Relaxed surfaces of IrBe4Al (F-43m)

Miller indices refer to the conventional cell with roughly a = 6.1 Å. A slab's termination, or an adsorbate's site, needn't be the most stable one. Unless it was free, the lattice is the bulk crystal's, which may come from another functional.

A (311) slab (6 Al, 24 Be and 6 Ir atoms), relaxed in r2SCAN with the first 14 atoms held:
36
Lattice="4.3078 0 0 -2.1539 7.1437 0 0 0 24.6524" pbc="T T F"
Be 2.154 4.545 10.145
Ir 2.154 0.649 10.834
Be 1.078 2.923 11.063
Be 3.23 2.923 11.063
Be 2.154 6.495 11.064
Al 0 5.195 11.293
Be 0 1.298 11.982
Ir 2.154 4.546 12.671
Be 0 3.248 12.901
Be -1.078 6.819 12.9
Be 1.078 6.819 12.9
Al 2.154 1.948 13.13
Be 0 5.194 13.819
Ir 0 1.299 14.507
Ir 0 0.002 7.347
Be 1.028 2.245 7.429
Be 3.28 2.245 7.429
Be 0 5.796 7.364
Al 2.154 4.57 7.635
Be 2.154 0.64 8.189
Ir 0 3.916 9
Be 2.154 2.628 9.193
Be -1.074 6.177 9.221
Be 1.074 6.177 9.221
Al 0 1.312 9.484
Be -1.072 3.557 14.75
Be 1.072 3.557 14.75
Be 2.154 0.009 14.785
Al 2.154 5.863 14.958
Be 2.154 1.937 15.658
Ir 0 5.209 16.327
Be 1.065 0.323 16.627
Be 3.243 0.323 16.627
Be 2.154 3.938 16.596
Al 0 2.642 16.766
Be 2.154 5.828 17.39

A (221) slab (11 Al, 44 Be and 11 Ir atoms), relaxed in r2SCAN with the first 26 atoms held:
66
Lattice="4.3078 0 0 0 12.9234 0 0 0 26.5028" pbc="T T F"
Be 0 3.949 11.221
Be 0 10.41 11.22
Al 0 6.462 11.474
Be 1.078 12.206 11.728
Be 3.23 12.206 11.728
Ir 2.154 5.026 11.982
Be 2.154 1.076 12.235
Be 2.154 7.538 12.237
Al 2.154 10.052 12.49
Be 1.076 2.872 12.743
Be 3.232 2.872 12.743
Ir 0 8.616 12.997
Be 0 4.666 13.251
Be 0 11.128 13.252
Al 0 0.718 13.505
Be 1.078 6.462 13.759
Be 3.23 6.462 13.759
Ir 2.154 12.205 14.013
Be 2.154 1.795 14.267
Be 2.154 8.256 14.266
Al 2.154 4.308 14.52
Be 1.076 10.052 14.774
Be 3.232 10.052 14.774
Ir 0 2.872 15.028
Be 0 5.384 15.283
Be 0 11.846 15.281
Be 0 2.806 7.256
Al 0 5.091 7.49
Ir 2.154 3.613 8.036
Be 2.154 6.117 8.118
Al 2.154 8.574 8.532
Be 1.083 1.526 8.65
Be 3.225 1.526 8.65
Ir 0 7.172 9
Be 0 9.674 9.13
Be 0 3.244 9.263
Al 0 12.145 9.455
Be 1.085 5.032 9.714
Be 3.223 5.032 9.714
Ir 2.154 10.734 10.011
Be 2.154 0.307 10.125
Be 2.154 6.813 10.212
Al 2.154 2.838 10.455
Be 1.072 8.617 10.719
Be 3.236 8.617 10.719
Ir 0 1.429 10.978
Al 0 7.893 15.515
Be 1.076 0.759 15.778
Be 3.232 0.759 15.778
Ir 2.154 6.452 16.083
Be 2.154 2.531 16.349
Be 2.154 8.976 16.293
Al 2.154 11.523 16.506
Be 1.073 4.348 16.772
Be 3.235 4.348 16.772
Ir 0 10.064 17.094
Be 0 6.164 17.242
Be 0 12.582 17.255
Al 0 2.248 17.57
Be 1.041 7.928 17.69
Be 3.267 7.928 17.69
Ir 2.154 0.691 18.015
Be 2.154 9.819 18.179
Be 1.111 11.577 18.712
Be 3.197 11.577 18.712
Be 0 0.513 19.084

A (511) slab (9 Al, 36 Be and 9 Ir atoms), relaxed in r2SCAN with the first 23 atoms held:
54
Lattice="4.3078 0 0 -2.1539 11.192 0 0 0 25.0188" pbc="T T F"
Al 0 1.658 10.677
Be 2.154 4.973 10.824
Be -1.076 10.57 10.823
Be 1.076 10.57 10.823
Ir 0 8.29 10.97
Be 2.154 7.047 11.411
Al 0 5.803 11.85
Be 1.078 3.524 11.996
Be 3.23 3.524 11.996
Be 2.154 9.118 11.997
Ir 2.154 1.244 12.143
Be 0 0.001 12.583
Al 0 9.948 13.022
Be 0 2.072 13.169
Be -1.078 7.669 13.168
Be 1.078 7.669 13.168
Ir 2.154 5.389 13.315
Be 0 4.146 13.756
Al 2.154 2.902 14.195
Be 1.076 0.622 14.341
Be 3.232 0.622 14.341
Be 0 6.217 14.341
Ir 2.154 9.534 14.488
Al 2.154 0.433 7.351
Be -1.13 9.32 7.379
Be 1.131 9.32 7.379
Ir 2.154 7.066 7.642
Be 0 5.745 7.865
Al 2.154 4.547 8.293
Be 0 7.832 8.35
Be 1.071 2.293 8.486
Be 3.237 2.293 8.486
Ir 0 0.014 8.644
Be 0 9.94 9.071
Al 2.154 8.7 9.535
Be -1.074 6.409 9.637
Be 1.074 6.409 9.637
Be 2.154 0.846 9.696
Ir 0 4.136 9.779
Be 2.154 2.926 10.227
Be 0 8.318 14.965
Al 2.154 7.072 15.327
Be 0 10.369 15.493
Ir 0 2.446 15.622
Be 1.04 4.764 15.605
Be 3.268 4.764 15.605
Be 2.154 1.289 16.1
Al 0 0.027 16.497
Be 2.154 3.277 16.573
Be -1.085 8.974 16.735
Be 1.086 8.974 16.734
Ir 0 6.78 16.766
Be 2.155 5.552 17.183
Be 2.153 7.478 17.742

A (531) slab (10 Al, 40 Be and 10 Ir atoms), relaxed in r2SCAN with the first 21 atoms held:
60
Lattice="7.4613 0 0 -1.2436 7.357 0 0 0 24.6168" pbc="T T F"
Ir 3.731 5.675 10.635
Be 3.732 3.153 10.763
Al 3.731 0.631 10.892
Be 6.218 0.42 11.279
Be 1.865 4.1 11.278
Be 5.596 4.098 11.278
Ir 1.244 0.21 11.664
Be 0.001 5.045 11.793
Al 0 2.522 11.922
Be 2.487 2.312 12.309
Be 1.865 5.99 12.307
Be 5.596 5.992 12.308
Ir 4.974 2.102 12.694
Be 3.732 6.937 12.823
Al 3.731 4.414 12.952
Be 3.108 0.526 13.338
Be 6.839 0.525 13.337
Be 6.218 4.204 13.339
Ir 1.244 3.994 13.724
Be 1.244 1.472 13.852
Al 0 6.306 13.981
Be 5.068 0.375 7.281
Ir 6.124 7.333 7.745
Be 6.221 4.976 7.788
Al 6.211 2.291 7.895
Be 4.312 5.785 8.101
Be 1.226 2.068 8.153
Be 0.581 5.764 8.221
Ir 3.736 1.858 8.682
Be 2.493 6.73 8.677
Al 2.493 4.182 8.799
Be 1.898 0.328 9.114
Be 4.925 3.956 9.133
Be 5.583 0.281 9.279
Ir 0.007 3.79 9.555
Be 0.016 1.244 9.749
Al 6.208 6.082 9.911
Be 1.859 2.21 10.229
Be 1.272 5.881 10.225
Be 5.601 2.217 10.267
Be 3.088 2.425 14.395
Be 6.834 2.424 14.376
Be 2.507 6.095 14.385
Ir 4.981 5.88 14.687
Be 4.974 3.409 14.888
Al 4.974 0.814 14.985
Be -0.037 0.6 15.373
Be 3.101 4.327 15.389
Be -0.596 4.307 15.455
Ir 2.498 0.413 15.829
Be 1.242 5.325 15.872
Al 1.227 2.743 16.029
Be -0.583 6.235 16.448
Be 3.728 2.518 16.473
Be 3.141 6.201 16.45
Ir 6.159 2.219 16.684
Al 5.053 4.619 17.038
Be 4.992 7.104 17.028
Be 4.397 0.757 17.322
Be 0.614 0.857 17.298

A (531) slab (10 Al, 40 Be and 10 Ir atoms), relaxed in r2SCAN with the first 24 atoms held:
60
Lattice="7.4613 0 0 -1.2436 7.357 0 0 0 24.2323" pbc="T T F"
Ir 3.731 5.675 10.249
Be 3.732 3.153 10.378
Al 3.731 0.631 10.507
Be 6.218 0.42 10.894
Be 1.865 4.1 10.893
Be 5.596 4.098 10.892
Ir 1.244 0.21 11.279
Be 0.001 5.045 11.407
Al 0 2.522 11.536
Be 2.487 2.312 11.923
Be 1.865 5.99 11.922
Be 5.596 5.992 11.923
Ir 4.974 2.102 12.309
Be 3.732 6.937 12.437
Al 3.731 4.414 12.566
Be 3.108 0.526 12.952
Be 6.839 0.525 12.952
Be 6.218 4.204 12.953
Ir 1.244 3.994 13.339
Be 1.244 1.472 13.467
Al 0 6.306 13.596
Be 3.108 2.417 13.981
Be 6.839 2.418 13.982
Be 2.487 6.095 13.983
Be 6.257 4.924 7.421
Ir -1.22 7.314 7.396
Al 6.184 2.227 7.561
Be 4.365 5.801 7.742
Be 1.215 2.122 7.817
Be 0.62 5.762 7.824
Be 2.489 6.724 8.294
Ir 3.683 1.899 8.354
Al 2.496 4.234 8.378
Be 1.901 0.325 8.749
Be 4.936 3.945 8.748
Be 5.565 0.305 8.782
Ir 0.011 3.788 9.193
Be 0.012 1.243 9.377
Al 6.207 6.082 9.535
Be 1.858 2.223 9.861
Be 5.599 2.214 9.89
Be 1.271 5.883 9.854
Ir 4.989 5.876 14.309
Be 4.982 3.381 14.508
Al 4.98 0.812 14.595
Be -0.018 0.584 15.008
Be -0.608 4.343 14.994
Be 3.118 4.327 15.006
Ir 2.499 0.434 15.445
Be 1.241 5.317 15.545
Al 1.275 2.723 15.609
Be 3.78 2.476 16.045
Be -0.571 6.216 16.139
Be 3.139 6.221 16.061
Ir 6.208 2.269 16.337
Al 4.97 4.653 16.655
Be 4.989 7.128 16.652
Be 4.389 0.762 16.959
Be 0.628 0.914 16.96
Be -0.21 4.097 17.045

A (211) slab (9 Al, 36 Be and 9 Ir atoms), relaxed in r2SCAN with the first 24 atoms held:
54
Lattice="4.3078 0 0 0 10.5519 0 0 0 24.8897" pbc="T T F"
Be 1.076 2.199 10.268
Be 3.232 2.199 10.268
Be 2.154 0.439 10.891
Al 2.154 4.397 10.891
Be 0 5.716 10.892
Ir 2.154 7.035 10.891
Be 1.078 9.233 11.512
Be 3.23 9.233 11.512
Al 0 0.879 12.134
Be 2.154 2.199 12.135
Ir 0 3.517 12.134
Be 0 7.473 12.134
Be 1.076 5.716 12.756
Be 3.232 5.716 12.756
Ir 2.154 0 13.378
Be 2.154 3.956 13.378
Al 2.154 7.914 13.378
Be 0 9.233 13.379
Be 1.078 2.199 13.999
Be 3.23 2.199 13.999
Be 0 0.439 14.621
Al 0 4.397 14.621
Be 2.154 5.716 14.622
Ir 0 7.035 14.621
Al 0 4.39 7.244
Be 2.154 5.593 7.154
Be 0 0.345 7.286
Ir 0 6.929 7.342
Be 1.035 9.154 7.695
Be 3.273 9.154 7.695
Al 2.154 0.918 8.324
Be 2.154 7.459 8.295
Be 0 2.25 8.369
Ir 2.154 3.556 8.484
Be 1.08 5.723 9.043
Be 3.227 5.723 9.043
Al 0 7.934 9.648
Be 2.154 9.249 9.599
Ir 0 0.017 9.68
Be 0 3.944 9.67
Be 1.075 9.195 15.245
Be 3.233 9.195 15.245
Al 2.154 0.856 15.811
Be 0 2.207 15.82
Be 2.154 7.461 15.887
Ir 2.154 3.495 15.966
Be 1.056 5.709 16.506
Be 3.251 5.709 16.506
Ir 0 10.547 16.949
Be 0 3.915 17.064
Al 0 7.96 17.113
Be 2.154 9.46 17.218
Be 1.053 1.989 17.584
Be 3.255 1.989 17.584

A (110) slab (4 Al, 16 Be and 4 Ir atoms), relaxed in RPBE:
24
Lattice="4.3516 0 0 0 6.154 0 0 0 23.021" pbc="T T F"
Be 0 2.447 7.343
Be 1.089 0.805 8.22
Be 3.263 0.805 8.22
Al 0 4.636 8.22
Ir 2.176 2.991 8.349
Be 2.176 5.339 9.246
Be 0 2.279 9.401
Al 2.176 1.486 10.41
Be 1.091 3.845 10.426
Be 3.261 3.845 10.426
Ir 0 6.136 10.442
Be 0 2.31 11.539
Be 2.176 5.387 11.482
Be 1.085 0.768 12.595
Be 3.266 0.768 12.595
Ir 2.176 3.059 12.579
Al 0 4.563 12.611
Be 2.176 5.356 13.62
Be 0 2.262 13.775
Ir 0 6.068 14.672
Al 2.176 1.559 14.801
Be 1.087 3.882 14.801
Be 3.265 3.882 14.801
Be 2.176 5.524 15.678

A (110) slab with O added as an adsorbate (8 Al, 32 Be, 8 Ir and 1 O atoms), relaxed in RPBE with the first 26 atoms held:
49
Lattice="4.3516 6.154 0 -4.3516 6.154 0 0 0 23.021" pbc="T T F"
Be 0 2.447 6.093
Be 0 8.601 6.093
Al 0 4.636 6.97
Be -3.263 6.959 6.97
Be -1.089 6.959 6.97
Be 1.089 6.959 6.97
Be 3.263 6.959 6.97
Al 0 10.79 6.97
Ir -2.176 9.145 7.099
Ir 2.176 9.145 7.099
Be -2.176 5.339 7.996
Be 2.176 5.339 7.996
Be 0 2.279 8.151
Be 0 8.433 8.151
Be -1.091 3.845 9.176
Be 1.091 3.845 9.176
Ir 0 6.136 9.192
Al -2.176 7.64 9.16
Al 2.176 7.64 9.16
Be -1.091 9.999 9.176
Be 1.091 9.999 9.176
Ir 0 12.29 9.192
Be -2.176 5.387 10.232
Be 2.176 5.387 10.232
Be 0 2.31 10.289
Be 0 8.464 10.289
Be -3.278 6.911 11.317
Be -1.074 6.911 11.317
Be 1.091 6.926 11.336
Be 3.26 6.926 11.336
Ir 2.176 9.22 11.339
Al 0.021 4.559 11.374
Ir -2.176 9.212 11.368
Al -0.021 10.713 11.374
Be -2.176 5.333 12.356
Be 2.177 5.382 12.382
Be 0.012 2.253 12.539
Be -0.012 8.407 12.539
Ir -0.019 6.08 13.405
Al -2.176 7.617 13.445
Ir 0.02 12.233 13.404
Be -1.116 3.87 13.541
Al 2.175 7.664 13.536
Be 1.116 10.024 13.54
Be 1.023 3.898 13.703
Be -1.024 10.051 13.705
Be -2.176 5.504 14.425
Be 2.175 5.485 14.576
O 2.175 3.943 14.811

A (110) slab with O added as an adsorbate (8 Al, 32 Be, 8 Ir and 1 O atoms), relaxed in RPBE with the first 26 atoms held:
49
Lattice="4.3516 6.154 0 -4.3516 6.154 0 0 0 23.021" pbc="T T F"
Be 0 2.447 6.093
Be 0 8.601 6.093
Al 0 4.636 6.97
Be -3.263 6.959 6.97
Be -1.089 6.959 6.97
Be 1.089 6.959 6.97
Be 3.263 6.959 6.97
Al 0 10.79 6.97
Ir -2.176 9.145 7.099
Ir 2.176 9.145 7.099
Be -2.176 5.339 7.996
Be 2.176 5.339 7.996
Be 0 2.279 8.151
Be 0 8.433 8.151
Be -1.091 3.845 9.176
Be 1.091 3.845 9.176
Ir 0 6.136 9.192
Al -2.176 7.64 9.16
Al 2.176 7.64 9.16
Be -1.091 9.999 9.176
Be 1.091 9.999 9.176
Ir 0 12.29 9.192
Be -2.176 5.387 10.232
Be 2.176 5.387 10.232
Be 0 2.31 10.289
Be 0 8.464 10.289
Be 1.09 6.919 11.347
Be 3.263 6.919 11.347
Ir -2.175 9.198 11.32
Ir 2.176 9.221 11.308
Al 0.02 4.565 11.372
Be -3.267 6.934 11.363
Be -1.083 6.934 11.363
Al -0.019 10.719 11.372
Be -2.175 5.349 12.371
Be 2.177 5.336 12.39
Be -0.007 2.261 12.506
Be 0.009 8.415 12.506
Be -1.103 3.891 13.534
Ir 0.027 6.061 13.451
Al 2.177 7.779 13.539
Be 1.107 10.044 13.534
Ir -0.024 12.216 13.452
Al -2.174 7.742 13.642
Be 1.046 3.853 13.716
Be -1.042 10.007 13.716
Be -2.172 5.518 14.43
Be 2.177 5.671 14.457
O 2.178 3.18 14.635

A (110) slab with CO added as an adsorbate (8 Al, 32 Be, 1 C, 8 Ir and 1 O atoms), relaxed in RPBE with the first 26 atoms held:
50
Lattice="4.3516 6.154 0 -4.3516 6.154 0 0 0 23.021" pbc="T T F"
Be 0 2.447 6.093
Be 0 8.601 6.093
Al 0 4.636 6.97
Be -3.263 6.959 6.97
Be -1.089 6.959 6.97
Be 1.089 6.959 6.97
Be 3.263 6.959 6.97
Al 0 10.79 6.97
Ir -2.176 9.145 7.099
Ir 2.176 9.145 7.099
Be -2.176 5.339 7.996
Be 2.176 5.339 7.996
Be 0 2.279 8.151
Be 0 8.433 8.151
Be -1.091 3.845 9.176
Be 1.091 3.845 9.176
Ir 0 6.136 9.192
Al -2.176 7.64 9.16
Al 2.176 7.64 9.16
Be -1.091 9.999 9.176
Be 1.091 9.999 9.176
Ir 0 12.29 9.192
Be -2.176 5.387 10.232
Be 2.176 5.387 10.232
Be 0 2.31 10.289
Be 0 8.464 10.289
Ir -2.172 9.219 11.306
Ir 2.172 9.219 11.306
Al 0 4.568 11.36
Be -3.276 6.921 11.363
Be -1.09 6.933 11.35
Be 1.09 6.933 11.35
Be 3.276 6.921 11.363
Al 0 10.726 11.366
Be -2.183 5.355 12.375
Be 2.183 5.355 12.375
Be 0 2.282 12.529
Be 0 8.452 12.488
Ir 0 6.087 13.433
Be -1.083 3.863 13.539
Be 1.083 3.863 13.539
Be -1.107 10.02 13.537
Be 1.107 10.02 13.537
Al -2.122 7.758 13.553
Al 2.122 7.758 13.553
Ir 0 12.228 13.65
Be -2.076 5.498 14.437
Be 2.076 5.498 14.437
C 0 0.412 15.488
O 0 0.691 16.621

A (110) slab with CO added as an adsorbate (8 Al, 32 Be, 1 C, 8 Ir and 1 O atoms), relaxed in RPBE with the first 26 atoms held:
50
Lattice="4.3516 6.154 0 -4.3516 6.154 0 0 0 23.021" pbc="T T F"
Be 0 2.447 6.093
Be 0 8.601 6.093
Al 0 4.636 6.97
Be -3.263 6.959 6.97
Be -1.089 6.959 6.97
Be 1.089 6.959 6.97
Be 3.263 6.959 6.97
Al 0 10.79 6.97
Ir -2.176 9.145 7.099
Ir 2.176 9.145 7.099
Be -2.176 5.339 7.996
Be 2.176 5.339 7.996
Be 0 2.279 8.151
Be 0 8.433 8.151
Be -1.091 3.845 9.176
Be 1.091 3.845 9.176
Ir 0 6.136 9.192
Al -2.176 7.64 9.16
Al 2.176 7.64 9.16
Be -1.091 9.999 9.176
Be 1.091 9.999 9.176
Ir 0 12.29 9.192
Be -2.176 5.387 10.232
Be 2.176 5.387 10.232
Be 0 2.31 10.289
Be 0 8.464 10.289
Be -3.264 6.928 11.343
Be -1.088 6.928 11.343
Be 1.084 6.92 11.339
Be 3.268 6.92 11.339
Ir -2.176 9.208 11.325
Ir 2.176 9.22 11.334
Al 0 4.564 11.358
Al 0 10.718 11.358
Be -2.176 5.383 12.435
Be 2.176 5.356 12.369
Be -0.002 2.258 12.521
Be 0.002 8.412 12.521
Ir 0.03 6.069 13.406
Ir -0.03 12.223 13.406
Be -1.081 3.889 13.529
Al -2.176 7.701 13.549
Al 2.176 7.699 13.528
Be 1.081 10.043 13.529
Be 1.097 3.867 13.561
Be -1.097 10.021 13.561
Be 2.176 5.516 14.426
Be -2.176 5.492 14.551
C -2.176 5.431 16.247
O -2.176 5.358 17.395

A (100) slab with Al beyond the crystal's formula (5 Al, 16 Be and 4 Ir atoms), relaxed in r2SCAN:
25
Lattice="4.3078 0 0 0 4.3078 0 0 0 26.5043" pbc="T T F"
Al 2.154 0 7.307
Be 1.075 2.154 7.917
Be 3.233 2.154 7.917
Ir 0 0 8.687
Be 2.154 1.088 9.462
Be 2.154 3.22 9.462
Al 0 2.154 10.184
Be 1.078 0 10.964
Be 3.23 0 10.964
Ir 2.154 2.154 11.739
Be 0 1.079 12.488
Be 0 3.229 12.488
Al 2.154 0 13.252
Be 1.075 2.154 14.017
Be 3.233 2.154 14.017
Ir 0 0 14.765
Be 2.154 1.076 15.54
Be 2.154 3.232 15.54
Al 0 2.154 16.32
Be 1.066 0 17.043
Be 3.242 0 17.043
Ir 2.154 2.154 17.817
Be 0 1.079 18.587
Be 0 3.229 18.587
Al 2.154 0 19.197

A (100) slab with Al4 beyond the crystal's formula (12 Al, 32 Be and 8 Ir atoms), relaxed in r2SCAN:
52
Lattice="6.0921 0 0 0 6.0921 0 0 0 32.5964" pbc="T T F"
Al 0 2.987 9.121
Al 1.593 1.393 10.23
Al 4.499 4.582 10.23
Be 5.345 0.755 10.954
Be 3.86 2.24 10.952
Be 2.232 3.735 10.952
Be 0.747 5.22 10.954
Ir 3.046 6.034 11.702
Ir 0 2.988 11.839
Be 0.765 0.706 12.475
Be 2.281 2.222 12.473
Be 3.811 3.753 12.473
Be 5.327 5.269 12.475
Al 4.568 1.462 13.256
Al 1.524 4.513 13.256
Be 2.284 0.704 14.002
Be 0.765 2.223 14.02
Be 5.327 3.752 14.02
Be 3.808 5.271 14.002
Ir 3.046 2.987 14.779
Ir 0 6.034 14.786
Be 3.812 0.705 15.528
Be 5.333 2.225 15.543
Be 0.759 3.75 15.543
Be 2.28 5.27 15.528
Al 1.523 1.468 16.298
Al 4.569 4.507 16.298
Be 5.326 0.705 17.068
Be 3.805 2.225 17.053
Be 2.287 3.75 17.053
Be 0.766 5.27 17.068
Ir 0 2.987 17.817
Ir 3.046 6.034 17.81
Be 0.762 0.704 18.595
Be 2.281 2.223 18.576
Be 3.812 3.752 18.576
Be 5.33 5.271 18.595
Al 4.57 1.462 19.34
Al 1.522 4.513 19.34
Be 2.281 0.706 20.121
Be 0.765 2.222 20.123
Be 5.327 3.753 20.123
Be 3.811 5.269 20.121
Ir 3.046 2.988 20.758
Ir 0 6.034 20.895
Be 3.793 0.755 21.642
Be 5.278 2.24 21.645
Be 0.814 3.735 21.645
Be 2.299 5.22 21.642
Al 1.453 1.393 22.367
Al 4.639 4.582 22.367
Al 3.046 2.987 23.476

A (100) slab with Be14Ir2 beyond the crystal's formula (6 Al, 38 Be and 8 Ir atoms), relaxed in r2SCAN:
52
Lattice="6.0921 0 0 0 6.0921 0 0 0 31.0745" pbc="T T F"
Be 3.606 3.609 9.017
Be 4.68 1.658 9.871
Be 1.654 4.685 9.872
Be 2.257 0.753 10.198
Be 0.748 2.26 10.197
Be 5.384 3.857 10.156
Be 3.854 5.388 10.156
Ir 0.028 0.032 10.987
Ir 2.996 3 10.997
Be 3.841 0.769 11.692
Be 0.766 3.845 11.691
Be 5.327 2.321 11.765
Be 2.317 5.331 11.766
Al 1.513 1.517 12.496
Al 4.572 4.576 12.453
Be 5.332 0.766 13.246
Be 0.762 5.336 13.246
Be 3.808 2.275 13.263
Be 2.271 3.811 13.263
Ir 6.081 3.053 14.018
Ir 3.049 6.085 14.02
Be 0.761 0.765 14.777
Be 2.281 2.285 14.777
Be 3.808 3.812 14.775
Be 5.329 5.333 14.771
Al 4.569 1.522 15.537
Al 1.523 4.57 15.537
Be 2.285 0.765 16.297
Be 0.765 2.285 16.298
Be 5.33 3.812 16.3
Be 3.809 5.333 16.304
Ir 3.057 3.053 17.057
Ir 6.089 6.085 17.055
Be 3.806 0.766 17.828
Be 5.331 2.275 17.811
Be 0.776 3.811 17.811
Be 2.284 5.336 17.829
Al 1.533 1.517 18.579
Al 4.566 4.576 18.621
Be 3.812 2.321 19.309
Be 0.729 5.331 19.308
Be 5.297 0.769 19.383
Be 2.281 3.845 19.383
Ir 3.018 0.032 20.088
Ir 0.05 3 20.078
Be 0.789 0.753 20.877
Be 2.298 2.26 20.877
Be 3.754 3.857 20.919
Be 5.284 5.388 20.918
Be 4.458 1.658 21.203
Be 1.392 4.685 21.203
Be 5.533 3.609 22.058

A (100) slab with Al3Be10 beyond the crystal's formula (5 Al, 18 Be and 2 Ir atoms), relaxed in r2SCAN:
25
Lattice="4.3078 0 0 0 4.3078 0 0 0 28.0262" pbc="T T F"
Al 2.202 4.261 7.961
Be 1.143 2.107 8.568
Be 3.261 2.107 8.569
Be 0.048 4.26 9.546
Be 2.202 1.036 10.197
Be 2.202 3.176 10.197
Al 0.048 2.106 10.969
Be 1.13 4.26 11.717
Be 3.274 4.26 11.717
Ir 2.202 2.106 12.488
Be 0.048 1.028 13.261
Be 0.048 3.184 13.261
Al 2.202 4.26 14.013
Be 1.126 2.106 14.765
Be 3.278 2.106 14.765
Ir 0.048 4.26 15.539
Be 2.202 1.024 16.309
Be 2.202 3.188 16.309
Al 0.048 2.106 17.057
Be 1.118 4.26 17.83
Be 3.285 4.26 17.829
Be 2.202 2.106 18.48
Be 0.047 1.011 19.458
Be 0.046 3.2 19.457
Al 2.201 4.259 20.066

A (100) slab with Al6Be10 beyond the crystal's formula (12 Al, 34 Be and 6 Ir atoms), relaxed in r2SCAN:
52
Lattice="6.0921 0 0 0 6.0921 0 0 0 29.5503" pbc="T T F"
Be 4.934 4.058 8.045
Al 3.014 2.881 8.582
Al 0.019 5.978 8.582
Be 5.294 2.196 9.337
Be 0.704 3.698 9.338
Be 3.804 0.6 9.399
Be 2.3 5.187 9.399
Al 1.529 1.37 10.179
Al 4.555 4.437 10.316
Be 5.315 0.647 10.948
Be 2.252 3.676 10.948
Be 3.821 2.127 10.958
Be 0.772 5.171 10.958
Ir 0.008 2.891 11.743
Ir 3.039 5.953 11.744
Be 0.764 0.617 12.478
Be 2.282 2.136 12.478
Be 3.803 3.656 12.505
Be 5.336 5.189 12.505
Al 4.568 1.379 13.253
Al 1.52 4.423 13.251
Be 2.282 0.619 14.011
Be 0.764 2.134 14.011
Be 5.33 3.66 14.019
Be 3.808 5.184 14.015
Ir 3.046 2.901 14.775
Ir 0 5.945 14.775
Be 3.81 0.619 15.539
Be 5.329 2.134 15.539
Be 0.762 3.66 15.531
Be 2.284 5.184 15.535
Al 1.524 1.379 16.297
Al 4.572 4.423 16.299
Be 2.289 3.656 17.046
Be 0.756 5.189 17.046
Be 5.328 0.617 17.072
Be 3.81 2.136 17.072
Ir 6.084 2.891 17.807
Ir 3.053 5.953 17.806
Be 0.777 0.647 18.602
Be 2.272 2.127 18.592
Be 3.84 3.676 18.603
Be 5.32 5.171 18.592
Al 1.537 4.437 19.234
Al 4.563 1.37 19.371
Be 2.288 0.6 20.152
Be 0.799 2.196 20.213
Be 5.388 3.698 20.213
Be 3.792 5.187 20.151
Al 3.079 2.881 20.968
Al 6.073 5.978 20.968
Be 1.158 4.058 21.506

A (111) slab (4 Al, 16 Be and 4 Ir atoms), relaxed in r2SCAN+rVV10 with the first 8 atoms held:
24
Lattice="4.3024 0 0 -2.1512 3.726 0 0 0 27.0539" pbc="T T F"
Be 2.151 1.242 11.113
Ir 0 2.484 11.551
Be 1.076 0.621 12.868
Be 3.226 0.621 12.868
Be 2.151 2.483 12.868
Al 0 2.484 14.186
Be 0 0 14.626
Ir 2.151 1.242 15.064
Al 2.151 1.242 7.241
Be 0 2.484 7.51
Ir 0 0 8.084
Be -1.07 1.866 9.344
Be 1.07 1.866 9.344
Be 0 3.72 9.344
Al 0 0 10.65
Be 0 1.237 16.377
Be -1.08 3.108 16.377
Be 1.08 3.108 16.377
Al 2.151 1.242 17.66
Be 0 2.484 18.127
Ir 0 0 18.581
Be 2.151 0.046 19.748
Be 1.115 1.84 19.748
Be 3.187 1.84 19.748

A (110) slab (5 Al, 20 Be and 5 Ir atoms), relaxed in r2SCAN+rVV10:
30
Lattice="4.3024 0 0 0 6.0845 0 0 0 25.0746" pbc="T T F"
Be 0 2.421 7.317
Be 1.079 0.8 8.211
Be 3.223 0.8 8.211
Al 0 4.569 8.232
Ir 2.151 2.964 8.329
Be 2.151 5.283 9.227
Be 0 2.26 9.364
Al 2.151 1.477 10.374
Be 1.079 3.804 10.388
Be 3.223 3.804 10.388
Ir 0 6.07 10.402
Be 2.151 5.318 11.449
Be 0 2.282 11.474
Be 1.073 0.75 12.537
Be 3.229 0.75 12.537
Ir 2.151 3.03 12.537
Al 0 4.551 12.537
Be 0 2.282 13.601
Be 2.151 5.318 13.626
Al 2.151 1.477 14.701
Be 1.079 3.804 14.687
Be 3.223 3.804 14.687
Ir 0 6.07 14.673
Be 0 2.26 15.711
Be 2.151 5.283 15.847
Ir 2.151 2.964 16.745
Al 0 4.569 16.843
Be 1.079 0.8 16.864
Be 3.223 0.8 16.864
Be 0 2.421 17.758

A (211) slab (9 Al, 36 Be and 9 Ir atoms), relaxed in r2SCAN+rVV10 with the first 22 atoms held:
54
Lattice="4.3024 0 0 0 10.5386 0 0 0 25.4979" pbc="T T F"
Ir 2.151 0 10.886
Be 2.151 3.951 10.886
Al 2.151 7.904 10.886
Be 0 9.222 10.887
Be 1.076 2.196 11.507
Be 3.226 2.196 11.507
Be 0 0.438 12.128
Al 0 4.391 12.128
Be 2.151 5.709 12.129
Ir 0 7.026 12.128
Be 1.075 9.222 12.749
Be 3.227 9.222 12.749
Al 2.151 0.878 13.37
Be 0 2.196 13.371
Ir 2.151 3.513 13.37
Be 2.151 7.464 13.37
Be 1.076 5.709 13.991
Be 3.226 5.709 13.991
Ir 0 0 14.612
Be 0 3.951 14.612
Al 0 7.904 14.612
Be 2.151 9.222 14.613
Be 2.151 9.092 7.145
Al 0 7.915 7.251
Ir 0 10.505 7.356
Be 1.022 2.15 7.813
Be 3.281 2.15 7.813
Be 2.151 0.44 8.257
Be 0 5.732 8.339
Al 2.151 4.441 8.446
Ir 2.151 7.026 8.444
Be 1.08 9.237 9.034
Be 3.222 9.237 9.034
Be 2.151 2.232 9.606
Ir 0 3.539 9.635
Al 0 0.888 9.674
Be 0 7.462 9.658
Be 1.072 5.705 10.259
Be 3.23 5.705 10.259
Be 1.067 2.154 15.239
Be 3.235 2.154 15.239
Be 2.151 0.411 15.833
Al 2.151 4.38 15.823
Be 0 5.7 15.861
Ir 2.151 7.048 15.901
Be 1.053 9.217 16.492
Be 3.249 9.217 16.492
Be 0 7.44 17.003
Al 0 0.873 17.076
Be 2.151 2.17 17.118
Ir 0 3.478 17.058
Be 1.096 5.604 17.63
Be 3.207 5.604 17.63
Be 2.151 3.909 18.149
